Relaxed surfaces of CaCu2Ga (Pna21)

Miller indices refer to the conventional cell with roughly a = 7.3 Å, b = 5.9 Å, c = 6.6 Å. A slab's termination, or an adsorbate's site, needn't be the most stable one. Unless it was free, the lattice is the bulk crystal's, which may come from another functional.

A (110) slab (12 Ca, 24 Cu and 12 Ga atoms), relaxed in r2SCAN:
48
Lattice="6.6507 0 0 0 9.2019 0 0 0 27.3689" pbc="T T F"
Ca 4.556 4.003 7.544
Ca 1.398 8.55 7.554
Ga 1.807 2.363 7.989
Cu 3.947 6.872 8.134
Cu 6.295 6.315 8.543
Cu 6.176 1.638 8.575
Ga 1.985 5.744 8.87
Cu 3.73 1.253 9.042
Cu 0.382 3.976 9.134
Ga 5.335 8.592 9.074
Cu 2.917 3.57 9.889
Cu 2.864 8.176 9.995
Ga 5.236 2.985 10.489
Cu 0.488 7.585 10.524
Ca 1.228 1.296 10.834
Ca 4.533 5.995 10.847
Ca 1.211 4.905 11.921
Ca 4.556 0.375 12.007
Cu 3.776 3.379 12.387
Ga 1.96 7.904 12.42
Cu 6.203 2.714 12.91
Cu 6.232 7.281 12.967
Cu 0.472 0.401 13.675
Ga 1.963 2.32 13.661
Ga 5.288 4.986 13.708
Cu 3.797 6.905 13.694
Cu 2.906 0.025 14.402
Cu 2.877 4.592 14.459
Ga 5.286 8.604 14.949
Cu 0.45 3.927 14.982
Ca 4.537 2.4 15.448
Ca 1.231 6.931 15.361
Ca 1.208 1.311 16.522
Ca 4.554 6.009 16.535
Cu 3.813 8.922 16.845
Ga 1.911 4.321 16.88
Cu 6.19 8.332 17.374
Cu 6.242 3.736 17.48
Cu 3.707 3.33 18.235
Cu 0.404 6.053 18.327
Ga 2.01 7.916 18.295
Ga 5.311 1.562 18.499
Cu 2.97 0.991 18.826
Cu 2.851 5.668 18.794
Cu 0.622 0.434 19.235
Ga 5.132 4.942 19.38
Ca 1.23 3.303 19.825
Ca 4.723 7.957 19.815

A (310) slab (20 Ca, 40 Cu and 20 Ga atoms), relaxed in r2SCAN:
80
Lattice="6.6507 0 0 0 18.8945 0 0 0 24.711" pbc="T T F"
Ca 1.371 4.961 7.564
Ga 5.256 17.459 7.58
Ga 1.811 1.805 7.824
Cu 0.394 7.955 7.786
Ca 4.503 14.384 7.763
Cu 3.929 11.147 7.995
Cu 6.237 0.724 8.11
Ca 4.613 3.168 8.105
Ga 5.276 6.34 8.128
Cu 2.978 7.396 8.057
Cu 6.266 10.333 8.073
Cu 2.841 16.786 8.094
Ga 1.994 9.683 8.219
Ca 1.278 12.665 8.211
Cu 3.727 0.266 8.37
Cu 0.331 15.953 8.363
Cu 0.367 2.544 9.716
Ga 5.367 12.013 9.727
Cu 3.749 5.69 9.854
Ca 4.601 8.852 9.896
Ga 2.002 15.183 9.871
Ca 1.281 18.325 9.927
Cu 6.205 4.93 10.041
Cu 6.239 14.366 10.145
Cu 2.901 1.854 10.162
Cu 2.876 11.178 10.241
Ga 5.241 0.972 10.399
Ca 1.285 7.321 10.42
Ga 1.934 4.185 10.523
Cu 0.476 10.401 10.453
Ca 4.561 16.848 10.509
Cu 3.781 13.644 10.601
Ga 5.254 6.505 11.817
Cu 0.49 16.036 11.874
Ca 1.279 12.885 12.02
Ca 4.544 3.431 12.081
Cu 3.76 0.403 12.241
Ga 1.981 9.778 12.211
Cu 2.879 5.763 12.321
Cu 2.899 15.356 12.315
Cu 6.225 8.898 12.396
Cu 6.204 18.491 12.39
Cu 0.434 4.957 12.47
Ga 5.306 14.477 12.5
Ca 1.218 1.928 12.63
Ca 4.604 11.369 12.691
Cu 3.815 8.218 12.837
Ga 1.929 17.749 12.894
Cu 0.456 10.61 14.11
Ga 5.259 1.175 14.188
Ca 1.236 7.406 14.202
Ga 1.915 4.388 14.312
Cu 3.801 13.853 14.258
Ca 4.61 16.933 14.291
Cu 6.226 3.506 14.549
Cu 6.201 13.076 14.47
Cu 2.913 9.888 14.566
Cu 2.879 0.43 14.67
Ca 4.606 5.929 14.784
Ga 5.328 9.071 14.84
Ca 1.276 15.402 14.815
Cu 0.424 18.564 14.857
Cu 3.692 2.815 14.995
Ga 2.042 12.241 14.984
Cu 0.402 5.093 16.341
Cu 3.657 8.302 16.348
Ca 4.603 11.589 16.5
Ga 5.319 14.571 16.492
Ca 1.288 2.192 16.606
Cu 2.912 4.635 16.601
Cu 6.166 7.468 16.617
Cu 2.94 13.921 16.638
Ga 1.95 17.914 16.584
Cu 0.604 13.107 16.716
Cu 6.303 16.858 16.654
Ga 5.136 3.555 16.887
Ca 1.177 9.87 16.948
Cu 3.72 16.299 16.925
Ca 4.697 0.398 17.147
Ga 1.931 6.795 17.131

A (101) slab (12 Ca, 24 Cu and 12 Ga atoms), relaxed in r2SCAN with the first 16 atoms held:
48
Lattice="5.8345 0 0 0 9.7399 0 0 0 28.8162" pbc="T T F"
Cu 5.801 3.047 12.369
Ga 3.747 1.458 12.566
Ca 0.816 0.231 12.724
Ca 3.733 5.014 12.805
Cu 3.773 8.631 12.911
Cu 0.033 7.069 13.161
Cu 2.061 2.692 13.91
Ga 0.83 4.775 14.018
Cu 2.95 0.447 14.798
Ga 5.005 8.598 14.996
Ca 5.019 2.415 15.235
Ca 2.101 7.372 15.153
Cu 4.979 6.032 15.34
Cu 2.884 4.47 15.59
Cu 0.856 0.093 16.339
Ga 2.088 2.175 16.447
Ca 0.984 5.285 7.589
Ga 3.841 6.725 7.671
Cu 0.036 8.105 7.714
Ca 3.677 0.373 7.764
Cu 3.987 4.337 8.076
Cu 5.638 2.52 8.436
Ga 0.839 0.324 9.025
Cu 2.102 7.91 9.044
Cu 2.907 5.687 9.906
Ca 2.158 2.839 10.227
Ga 5.074 4.163 10.173
Ca 5.069 7.64 10.376
Cu 4.95 1.413 10.492
Cu 2.876 9.682 10.677
Cu 0.924 5.295 11.532
Ga 2.117 7.391 11.586
Cu 5.771 7.59 17.228
Ga 3.776 5.987 17.449
Ca 0.799 4.736 17.65
Ca 3.681 9.572 17.683
Cu 3.78 3.347 17.779
Cu 0.109 1.866 18.046
Cu 2.006 7.198 18.629
Ga 0.785 9.341 18.847
Cu 3.201 4.972 19.616
Ga 4.949 3.263 19.953
Cu 4.774 0.754 20.077
Ca 2.062 2.118 20.388
Cu 2.752 8.968 20.356
Cu 0.894 4.798 20.548
Ca 5.116 7.271 20.456
Ga 2.229 6.708 21.092

A (210) slab (16 Ca, 32 Cu and 16 Ga atoms), relaxed in r2SCAN:
64
Lattice="6.6507 0 0 0 13.6674 0 0 0 26.8121" pbc="T T F"
Cu 3.953 1.213 7.761
Ca 1.429 3.061 7.787
Cu 6.307 0.657 7.956
Cu 0.351 11.869 8.061
Ga 1.959 13.631 8.183
Ca 1.354 8.896 8.322
Cu 2.963 11.364 8.405
Ga 5.244 10.316 8.65
Ga 1.792 5.833 9.069
Ca 4.58 7.2 9.134
Ga 5.318 2.552 9.223
Cu 6.224 4.803 9.496
Cu 3.694 4.304 9.825
Cu 2.873 1.776 9.935
Ca 4.626 13.099 9.955
Cu 0.454 1.083 10.289
Cu 3.735 9.981 10.485
Cu 0.357 6.855 10.822
Cu 6.194 9.265 10.781
Ca 1.289 11.681 10.762
Cu 2.876 6.237 11.355
Ga 1.91 8.605 11.389
Ca 1.28 3.764 11.496
Ga 5.206 5.408 11.705
Ga 1.976 0.718 12.098
Ca 4.599 2.409 12.282
Ga 5.257 11.114 12.273
Cu 6.236 13.559 12.425
Cu 2.869 10.463 12.917
Ca 4.545 8.118 13.003
Cu 3.797 12.954 12.951
Cu 0.419 9.695 13.198
Cu 3.745 5.124 13.615
Ca 1.219 6.701 13.809
Cu 0.471 1.865 13.861
Cu 6.195 4.356 13.895
Cu 2.91 1.259 14.387
Ga 1.932 3.705 14.539
Ca 1.273 12.41 14.53
Ga 5.302 0.433 14.714
Ga 1.881 9.411 15.107
Ca 4.605 11.054 15.316
Ga 5.235 6.213 15.423
Cu 6.201 8.582 15.457
Ca 4.615 3.138 16.05
Cu 2.869 5.554 16.031
Cu 3.682 7.964 15.991
Cu 0.409 4.838 16.327
Cu 3.78 0.069 16.523
Ca 1.301 1.72 16.858
Cu 6.198 13.042 16.877
Cu 0.369 10.515 16.987
Cu 2.898 10.016 17.316
Ga 1.993 12.266 17.589
Ca 1.254 7.618 17.678
Ga 5.117 8.986 17.744
Ga 1.919 4.503 18.162
Cu 6.288 3.455 18.407
Ca 4.68 5.923 18.49
Ga 5.284 1.187 18.63
Cu 3.677 2.95 18.751
Cu 2.982 0.494 18.856
Ca 4.754 11.758 19.025
Cu 0.628 13.606 19.051
